Relaxed structures from a DFT study of Mg on Al's site at the threading edge (a-type) dislocation in AlN (P63mc)

They can include metastable forms and reference structures, such as a clean host or a free molecule. Learned potentials proposed many of the starting structures, and made any amorphous part.

The defect in the perfect supercell (Al335MgN336, charge -1), relaxed in r2SCAN:
672
Lattice="17.088 -18.8346 0 20.1949 18.8346 0 0 0 9.9566" pbc="T T T"
N 15.531 -14.342 1.879
N 18.645 -14.342 1.88
N 21.754 -14.347 1.88
N 10.871 -11.657 1.883
N 13.976 -11.653 1.883
N 17.088 -11.654 1.879
N 20.201 -11.652 1.883
N 23.306 -11.657 1.884
N 9.319 -8.968 1.885
N 12.425 -8.965 1.884
N 15.534 -8.965 1.883
N 18.643 -8.965 1.883
N 21.751 -8.965 1.885
N 24.857 -8.967 1.885
N 7.768 -6.279 1.885
N 10.874 -6.277 1.885
N 13.981 -6.276 1.885
N 17.088 -6.276 1.885
N 20.196 -6.276 1.885
N 23.303 -6.276 1.885
N 26.409 -6.278 1.885
N 29.515 -6.28 1.885
N 6.216 -3.59 1.883
N 9.322 -3.587 1.884
N 12.428 -3.587 1.885
N 15.535 -3.586 1.886
N 18.642 -3.586 1.886
N 21.748 -3.587 1.886
N 24.855 -3.587 1.886
N 27.961 -3.588 1.885
N 31.067 -3.59 1.883
N 1.558 -0.903 1.879
N 4.665 -0.899 1.879
N 7.771 -0.897 1.883
N 10.876 -0.897 1.885
N 13.982 -0.897 1.886
N 17.088 -0.897 1.886
N 20.195 -0.896 1.886
N 23.301 -0.897 1.886
N 26.407 -0.897 1.885
N 29.512 -0.898 1.883
N 32.618 -0.9 1.879
N 35.724 -0.904 1.88
N 3.115 1.793 1.88
N 6.223 1.796 1.883
N 9.326 1.794 1.885
N 12.43 1.794 1.886
N 15.536 1.794 1.886
N 18.641 1.794 1.887
N 21.747 1.794 1.886
N 24.853 1.794 1.886
N 27.957 1.794 1.885
N 31.06 1.795 1.883
N 34.167 1.793 1.879
N 7.771 4.486 1.884
N 10.877 4.485 1.885
N 13.982 4.484 1.886
N 17.088 4.484 1.887
N 20.194 4.484 1.886
N 23.3 4.484 1.886
N 26.406 4.484 1.885
N 29.512 4.486 1.883
N 32.617 4.487 1.88
N 9.323 7.176 1.885
N 12.429 7.175 1.886
N 15.535 7.174 1.886
N 18.641 7.173 1.886
N 21.748 7.174 1.886
N 24.854 7.174 1.885
N 27.96 7.175 1.885
N 10.875 9.866 1.885
N 13.981 9.864 1.885
N 17.088 9.863 1.885
N 20.195 9.863 1.885
N 23.302 9.863 1.885
N 26.408 9.864 1.885
N 15.533 12.552 1.885
N 18.641 12.552 1.883
N 21.748 12.552 1.883
N 24.857 12.552 1.884
N 17.085 15.239 1.883
N 20.195 15.241 1.879
N 23.305 15.239 1.883
N 17.088 -17.041 2.004
Al 13.986 -15.25 2.461
Al 17.088 -15.256 2.476
Al 20.19 -15.25 2.461
Al 12.429 -12.558 2.47
Al 15.534 -12.559 2.466
Al 18.642 -12.558 2.466
Al 21.747 -12.558 2.471
Al 10.874 -9.867 2.473
Al 13.98 -9.866 2.473
Al 17.088 -9.868 2.471
Al 20.196 -9.866 2.473
Al 23.302 -9.866 2.473
Al 26.409 -9.866 2.474
Al 9.32 -7.175 2.474
Al 12.427 -7.175 2.474
Al 15.534 -7.176 2.474
Al 18.641 -7.176 2.474
Al 21.749 -7.175 2.474
Al 24.856 -7.175 2.475
Al 27.963 -7.175 2.474
Al 4.66 -4.485 2.473
Al 7.766 -4.484 2.473
Al 10.873 -4.484 2.474
Al 13.981 -4.485 2.475
Al 17.088 -4.485 2.475
Al 20.195 -4.485 2.475
Al 23.302 -4.484 2.475
Al 26.41 -4.484 2.474
Al 29.517 -4.484 2.474
Al 3.105 -1.793 2.466
Al 6.211 -1.792 2.471
Al 9.319 -1.793 2.473
Al 12.427 -1.794 2.475
Al 15.534 -1.794 2.475
Al 18.641 -1.794 2.475
Al 21.748 -1.794 2.475
Al 24.856 -1.793 2.475
Al 27.963 -1.793 2.474
Al 31.072 -1.792 2.471
Al 34.178 -1.793 2.466
Al 1.545 0.902 2.476
Al 4.658 0.898 2.466
Al 7.767 0.897 2.473
Al 10.874 0.897 2.474
Al 13.981 0.897 2.475
Al 17.088 0.897 2.476
Al 20.195 0.897 2.476
Al 23.302 0.897 2.475
Al 26.409 0.897 2.474
Al 29.515 0.898 2.473
Al 32.624 0.898 2.466
Al 35.738 0.902 2.476
Al 6.211 3.588 2.471
Al 9.32 3.588 2.474
Al 12.427 3.587 2.475
Al 15.534 3.588 2.476
Al 18.641 3.588 2.476
Al 21.748 3.587 2.475
Al 24.856 3.588 2.475
Al 27.963 3.588 2.473
Al 31.071 3.588 2.471
Al 7.766 6.278 2.473
Al 10.874 6.278 2.475
Al 13.981 6.278 2.475
Al 17.088 6.278 2.475
Al 20.195 6.278 2.475
Al 23.302 6.278 2.475
Al 26.409 6.278 2.474
Al 29.517 6.278 2.473
Al 12.427 8.969 2.475
Al 15.535 8.969 2.475
Al 18.642 8.969 2.475
Al 21.748 8.969 2.474
Al 24.855 8.969 2.474
Al 27.962 8.968 2.474
Al 13.981 11.659 2.474
Al 17.088 11.66 2.474
Al 20.195 11.66 2.473
Al 23.301 11.66 2.473
Al 26.409 11.659 2.474
Al 15.535 14.35 2.473
Al 18.643 14.352 2.47
Al 21.747 14.352 2.47
Al 20.195 17.047 2.461
N 13.976 -15.245 4.361
N 17.088 -15.229 4.384
N 20.199 -15.244 4.361
N 12.425 -12.554 4.37
N 21.752 -12.554 4.371
N 15.532 -12.547 4.366
N 18.644 -12.547 4.366
N 10.873 -9.864 4.373
N 13.979 -9.861 4.372
N 17.088 -9.862 4.371
N 20.197 -9.86 4.372
N 23.304 -9.864 4.373
N 26.41 -9.865 4.374
N 9.32 -7.175 4.374
N 12.427 -7.173 4.374
N 15.534 -7.173 4.373
N 18.642 -7.172 4.374
N 21.75 -7.172 4.374
N 24.856 -7.174 4.375
N 27.962 -7.176 4.375
N 4.663 -4.489 4.372
N 7.769 -4.485 4.373
N 10.875 -4.484 4.374
N 13.981 -4.483 4.375
N 17.088 -4.483 4.375
N 20.195 -4.483 4.375
N 23.302 -4.483 4.375
N 26.408 -4.484 4.375
N 29.514 -4.486 4.373
N 3.114 -1.801 4.366
N 6.217 -1.795 4.371
N 9.323 -1.794 4.373
N 12.429 -1.793 4.375
N 15.535 -1.793 4.375
N 18.641 -1.793 4.375
N 21.748 -1.793 4.375
N 24.854 -1.794 4.375
N 27.96 -1.794 4.373
N 31.065 -1.796 4.371
N 34.169 -1.801 4.366
N 1.569 0.888 4.384
N 4.67 0.895 4.366
N 7.773 0.897 4.372
N 10.877 0.897 4.374
N 13.983 0.897 4.375
N 17.088 0.897 4.375
N 20.194 0.897 4.376
N 23.3 0.897 4.375
N 26.406 0.897 4.374
N 29.51 0.896 4.372
N 32.613 0.894 4.366
N 35.713 0.888 4.384
N 6.218 3.589 4.371
N 9.323 3.588 4.373
N 12.429 3.587 4.375
N 15.535 3.587 4.375
N 18.641 3.587 4.376
N 21.747 3.587 4.375
N 24.853 3.587 4.375
N 27.959 3.588 4.373
N 31.065 3.588 4.37
N 7.77 6.28 4.373
N 10.876 6.278 4.374
N 13.982 6.278 4.375
N 17.088 6.277 4.375
N 20.194 6.277 4.375
N 23.301 6.277 4.375
N 26.407 6.278 4.374
N 29.513 6.279 4.373
N 12.428 8.968 4.375
N 15.534 8.967 4.375
N 18.641 8.967 4.375
N 21.748 8.967 4.374
N 24.855 8.967 4.374
N 27.961 8.968 4.374
N 13.98 11.657 4.374
N 17.087 11.657 4.373
N 20.195 11.656 4.373
N 23.302 11.657 4.373
N 26.41 11.657 4.374
N 15.531 14.346 4.372
N 18.64 14.346 4.37
N 21.749 14.346 4.37
N 20.195 17.036 4.361
Al 17.088 -17.041 4.945
Al 21.744 -14.352 4.959
Al 15.532 -14.348 4.956
Al 18.643 -14.348 4.956
Al 10.876 -11.661 4.962
Al 13.982 -11.66 4.959
Al 17.088 -11.663 4.959
Al 20.194 -11.66 4.959
Al 23.3 -11.661 4.962
Al 9.321 -8.969 4.963
Al 12.427 -8.969 4.962
Al 15.535 -8.971 4.962
Al 18.641 -8.971 4.962
Al 21.748 -8.969 4.963
Al 24.855 -8.969 4.963
Al 7.767 -6.278 4.963
Al 10.873 -6.278 4.963
Al 13.981 -6.279 4.963
Al 17.088 -6.279 4.963
Al 20.195 -6.279 4.963
Al 23.302 -6.278 4.964
Al 26.409 -6.278 4.964
Al 29.516 -6.278 4.963
Al 6.212 -3.586 4.962
Al 9.319 -3.587 4.963
Al 12.427 -3.588 4.964
Al 15.534 -3.588 4.964
Al 18.641 -3.588 4.964
Al 21.748 -3.588 4.964
Al 24.856 -3.587 4.964
Al 27.963 -3.587 4.963
Al 31.07 -3.586 4.962
Al 1.555 -0.9 4.956
Al 4.658 -0.895 4.959
Al 7.765 -0.896 4.962
Al 10.873 -0.897 4.963
Al 13.981 -0.897 4.964
Al 17.088 -0.897 4.965
Al 20.195 -0.897 4.965
Al 23.302 -0.897 4.964
Al 26.41 -0.897 4.963
Al 29.517 -0.896 4.962
Al 32.625 -0.895 4.959
Al 35.728 -0.9 4.956
Al 3.11 1.794 4.956
Al 6.213 1.793 4.959
Al 9.32 1.794 4.963
Al 12.428 1.794 4.964
Al 15.535 1.794 4.965
Al 18.641 1.794 4.965
Al 21.748 1.794 4.965
Al 24.855 1.794 4.964
Al 27.962 1.794 4.963
Al 31.07 1.793 4.959
Al 34.173 1.794 4.956
Al 7.765 4.484 4.962
Al 10.873 4.484 4.963
Al 13.981 4.484 4.964
Al 17.088 4.484 4.965
Al 20.195 4.484 4.965
Al 23.302 4.484 4.964
Al 26.41 4.484 4.963
Al 29.518 4.484 4.962
Al 32.626 4.482 4.958
Al 9.32 7.175 4.963
Al 12.427 7.175 4.964
Al 15.534 7.175 4.964
Al 18.642 7.176 4.964
Al 21.748 7.176 4.964
Al 24.856 7.175 4.964
Al 27.963 7.174 4.963
Al 10.874 9.866 4.964
Al 13.981 9.866 4.964
Al 17.088 9.867 4.963
Al 20.195 9.867 4.963
Al 23.302 9.867 4.963
Al 26.409 9.866 4.963
Al 15.535 12.556 4.963
Al 18.642 12.559 4.962
Al 21.748 12.558 4.962
Al 24.855 12.556 4.962
Al 17.088 15.248 4.959
Al 23.302 15.248 4.959
Al 20.195 15.252 4.958
N 15.521 -14.34 6.846
N 18.655 -14.34 6.846
N 1.555 -0.914 6.846
N 35.727 -0.914 6.846
N 3.123 1.801 6.846
N 34.16 1.801 6.846
N 17.088 -17.041 6.861
N 21.755 -14.346 6.858
N 10.871 -11.657 6.861
N 13.976 -11.653 6.858
N 17.088 -11.657 6.859
N 20.2 -11.653 6.858
N 23.305 -11.657 6.861
N 9.319 -8.968 6.863
N 12.425 -8.965 6.862
N 15.534 -8.966 6.861
N 18.642 -8.966 6.862
N 21.751 -8.965 6.862
N 24.857 -8.967 6.863
N 7.767 -6.279 6.863
N 10.874 -6.277 6.863
N 13.981 -6.276 6.863
N 17.088 -6.276 6.863
N 20.195 -6.276 6.863
N 23.303 -6.276 6.864
N 26.409 -6.278 6.864
N 29.515 -6.279 6.863
N 6.215 -3.589 6.861
N 9.322 -3.587 6.863
N 12.428 -3.587 6.864
N 15.535 -3.587 6.864
N 18.642 -3.586 6.864
N 21.748 -3.587 6.864
N 24.855 -3.587 6.864
N 27.961 -3.588 6.863
N 31.067 -3.59 6.861
N 4.663 -0.898 6.859
N 7.77 -0.897 6.861
N 10.876 -0.897 6.863
N 13.982 -0.897 6.864
N 17.088 -0.897 6.864
N 20.195 -0.896 6.865
N 23.301 -0.897 6.864
N 26.407 -0.897 6.863
N 29.513 -0.898 6.861
N 32.62 -0.898 6.86
N 6.222 1.795 6.858
N 9.326 1.794 6.862
N 12.43 1.794 6.864
N 15.536 1.794 6.865
N 18.641 1.794 6.865
N 21.747 1.794 6.865
N 24.853 1.794 6.864
N 27.957 1.794 6.862
N 31.061 1.794 6.858
N 7.771 4.486 6.861
N 10.877 4.485 6.863
N 13.982 4.484 6.864
N 17.088 4.484 6.865
N 20.194 4.484 6.865
N 23.3 4.484 6.864
N 26.406 4.484 6.863
N 29.511 4.485 6.861
N 32.616 4.488 6.858
N 9.323 7.176 6.863
N 12.429 7.175 6.864
N 15.535 7.174 6.864
N 18.641 7.174 6.864
N 21.748 7.174 6.864
N 24.854 7.174 6.864
N 27.96 7.175 6.863
N 10.875 9.866 6.864
N 13.981 9.864 6.864
N 17.087 9.863 6.863
N 20.195 9.863 6.863
N 23.302 9.863 6.863
N 26.408 9.864 6.863
N 15.533 12.552 6.862
N 18.641 12.552 6.861
N 21.749 12.552 6.861
N 24.856 12.552 6.862
N 17.085 15.24 6.858
N 20.195 15.24 6.858
N 23.305 15.24 6.858
Al 13.984 -15.249 7.448
Al 17.088 -15.233 7.45
Al 20.192 -15.249 7.448
Al 12.429 -12.558 7.449
Al 21.747 -12.557 7.449
Al 1.565 0.89 7.45
Al 35.718 0.89 7.45
Al 6.212 3.587 7.449
Al 31.071 3.587 7.449
Al 18.642 14.352 7.449
Al 21.748 14.352 7.449
Al 20.195 17.044 7.448
Al 15.532 -12.559 7.452
Al 18.644 -12.559 7.452
Al 10.874 -9.866 7.451
Al 13.98 -9.866 7.451
Al 17.088 -9.869 7.451
Al 20.196 -9.866 7.451
Al 23.302 -9.866 7.452
Al 26.409 -9.866 7.452
Al 9.32 -7.175 7.452
Al 12.427 -7.175 7.452
Al 15.534 -7.177 7.452
Al 18.641 -7.177 7.452
Al 21.749 -7.175 7.452
Al 24.856 -7.175 7.453
Al 27.963 -7.175 7.453
Al 4.659 -4.485 7.451
Al 7.766 -4.484 7.452
Al 10.873 -4.484 7.452
Al 13.981 -4.485 7.453
Al 17.088 -4.485 7.453
Al 20.195 -4.485 7.453
Al 23.302 -4.484 7.453
Al 26.41 -4.484 7.453
Al 29.517 -4.484 7.452
Al 3.104 -1.794 7.452
Al 6.211 -1.792 7.451
Al 9.319 -1.793 7.452
Al 12.427 -1.794 7.453
Al 15.534 -1.794 7.454
Al 18.641 -1.794 7.454
Al 21.748 -1.794 7.454
Al 24.856 -1.793 7.453
Al 27.964 -1.793 7.452
Al 31.072 -1.792 7.451
Al 34.179 -1.795 7.452
Al 4.659 0.9 7.452
Al 7.767 0.898 7.451
Al 10.874 0.897 7.452
Al 13.981 0.897 7.454
Al 17.088 0.897 7.454
Al 20.195 0.897 7.454
Al 23.302 0.897 7.454
Al 26.409 0.897 7.452
Al 29.516 0.898 7.451
Al 32.623 0.9 7.452
Al 9.32 3.588 7.452
Al 12.427 3.587 7.453
Al 15.534 3.588 7.454
Al 18.641 3.588 7.454
Al 21.748 3.587 7.454
Al 24.855 3.588 7.453
Al 27.963 3.588 7.452
Al 7.766 6.278 7.451
Al 10.874 6.278 7.453
Al 13.981 6.278 7.453
Al 17.088 6.278 7.454
Al 20.195 6.278 7.454
Al 23.302 6.278 7.453
Al 26.409 6.278 7.452
Al 29.517 6.278 7.451
Al 12.427 8.969 7.453
Al 15.535 8.969 7.453
Al 18.642 8.969 7.453
Al 21.748 8.969 7.453
Al 24.855 8.969 7.452
Al 27.962 8.968 7.452
Al 13.981 11.659 7.452
Al 17.088 11.66 7.452
Al 20.195 11.66 7.451
Al 23.301 11.66 7.452
Al 26.409 11.659 7.452
Al 15.535 14.35 7.451
N 13.975 -15.244 9.347
N 20.201 -15.243 9.348
N 17.088 -15.111 9.301
N 12.421 -12.552 9.349
N 21.755 -12.551 9.349
N 15.519 -12.527 9.348
N 18.658 -12.527 9.349
N 17.088 -9.857 9.35
N 3.124 -1.822 9.348
N 6.221 -1.798 9.35
N 31.061 -1.798 9.35
N 34.158 -1.823 9.348
N 1.671 0.829 9.301
N 35.612 0.828 9.301
N 4.694 0.896 9.349
N 32.589 0.896 9.348
N 6.221 3.591 9.349
N 31.062 3.59 9.349
N 18.64 14.342 9.349
N 21.749 14.342 9.349
N 20.195 17.034 9.347
N 10.871 -9.863 9.351
N 13.975 -9.854 9.35
N 20.201 -9.854 9.35
N 23.305 -9.863 9.352
N 26.41 -9.865 9.352
N 9.321 -7.175 9.352
N 12.426 -7.171 9.352
N 15.534 -7.171 9.352
N 18.642 -7.171 9.352
N 21.751 -7.17 9.352
N 24.856 -7.174 9.353
N 27.962 -7.176 9.353
N 4.667 -4.495 9.35
N 7.77 -4.486 9.351
N 10.875 -4.483 9.352
N 13.981 -4.483 9.353
N 17.088 -4.483 9.353
N 20.195 -4.482 9.353
N 23.302 -4.483 9.353
N 26.408 -4.484 9.353
N 29.513 -4.487 9.352
N 9.324 -1.794 9.352
N 12.429 -1.793 9.353
N 15.535 -1.793 9.353
N 18.641 -1.793 9.354
N 21.748 -1.793 9.354
N 24.853 -1.794 9.353
N 27.958 -1.795 9.352
N 7.78 0.897 9.35
N 10.88 0.897 9.352
N 13.983 0.897 9.353
N 17.089 0.897 9.354
N 20.194 0.897 9.354
N 23.299 0.897 9.353
N 26.403 0.897 9.352
N 29.502 0.896 9.35
N 9.325 3.589 9.352
N 12.43 3.588 9.353
N 15.535 3.587 9.354
N 18.641 3.587 9.354
N 21.747 3.587 9.354
N 24.853 3.587 9.353
N 27.958 3.588 9.352
N 7.771 6.281 9.351
N 10.876 6.278 9.353
N 13.982 6.277 9.353
N 17.088 6.277 9.354
N 20.194 6.277 9.354
N 23.301 6.277 9.353
N 26.406 6.278 9.352
N 29.512 6.28 9.351
N 12.428 8.967 9.353
N 15.534 8.967 9.353
N 18.641 8.966 9.353
N 21.748 8.966 9.353
N 24.855 8.967 9.352
N 27.961 8.968 9.352
N 13.979 11.655 9.352
N 17.087 11.655 9.352
N 20.195 11.654 9.351
N 23.302 11.655 9.351
N 26.41 11.656 9.352
N 15.528 14.339 9.35
Mg 17.088 -17.041 9.912
Al 21.745 -14.352 9.936
Al 15.543 -14.338 9.927
Al 18.632 -14.337 9.928
Al 10.874 -11.66 9.94
Al 13.975 -11.652 9.939
Al 17.088 -11.661 9.933
Al 20.201 -11.652 9.939
Al 23.302 -11.66 9.94
Al 9.32 -8.969 9.941
Al 12.425 -8.966 9.941
Al 15.534 -8.969 9.939
Al 18.642 -8.969 9.939
Al 21.751 -8.966 9.941
Al 24.856 -8.969 9.942
Al 7.767 -6.278 9.941
Al 10.873 -6.277 9.941
Al 13.981 -6.278 9.941
Al 17.088 -6.279 9.941
Al 20.195 -6.278 9.942
Al 23.303 -6.277 9.942
Al 26.409 -6.278 9.942
Al 29.516 -6.278 9.941
Al 6.213 -3.588 9.939
Al 9.32 -3.587 9.941
Al 12.427 -3.588 9.942
Al 15.534 -3.588 9.942
Al 18.641 -3.588 9.942
Al 21.749 -3.588 9.942
Al 24.856 -3.587 9.942
Al 27.963 -3.587 9.941
Al 31.07 -3.588 9.939
Al 1.569 -0.895 9.927
Al 4.659 -0.896 9.933
Al 7.767 -0.896 9.939
Al 10.874 -0.897 9.941
Al 13.981 -0.897 9.942
Al 17.088 -0.897 9.943
Al 20.195 -0.897 9.943
Al 23.302 -0.897 9.943
Al 26.409 -0.897 9.942
Al 29.516 -0.896 9.939
Al 32.623 -0.896 9.933
Al 35.714 -0.896 9.928
Al 3.113 1.78 9.928
Al 6.223 1.795 9.939
Al 9.324 1.794 9.941
Al 12.429 1.794 9.942
Al 15.535 1.794 9.943
Al 18.641 1.794 9.943
Al 21.748 1.794 9.943
Al 24.854 1.794 9.942
Al 27.959 1.794 9.941
Al 31.06 1.795 9.939
Al 34.17 1.779 9.928
Al 7.767 4.485 9.94
Al 10.874 4.484 9.942
Al 13.981 4.484 9.943
Al 17.088 4.484 9.943
Al 20.195 4.484 9.943
Al 23.302 4.484 9.943
Al 26.409 4.484 9.942
Al 29.516 4.485 9.94
Al 32.626 4.482 9.936
Al 9.321 7.175 9.942
Al 12.428 7.175 9.942
Al 15.535 7.175 9.943
Al 18.641 7.175 9.943
Al 21.748 7.175 9.942
Al 24.855 7.175 9.942
Al 27.962 7.175 9.941
Al 10.874 9.866 9.942
Al 13.981 9.865 9.942
Al 17.088 9.865 9.942
Al 20.195 9.866 9.942
Al 23.302 9.865 9.942
Al 26.409 9.864 9.941
Al 15.533 12.553 9.941
Al 18.642 12.556 9.94
Al 21.748 12.556 9.94
Al 24.856 12.553 9.941
Al 17.084 15.238 9.939
Al 23.305 15.238 9.939
Al 20.195 15.251 9.936
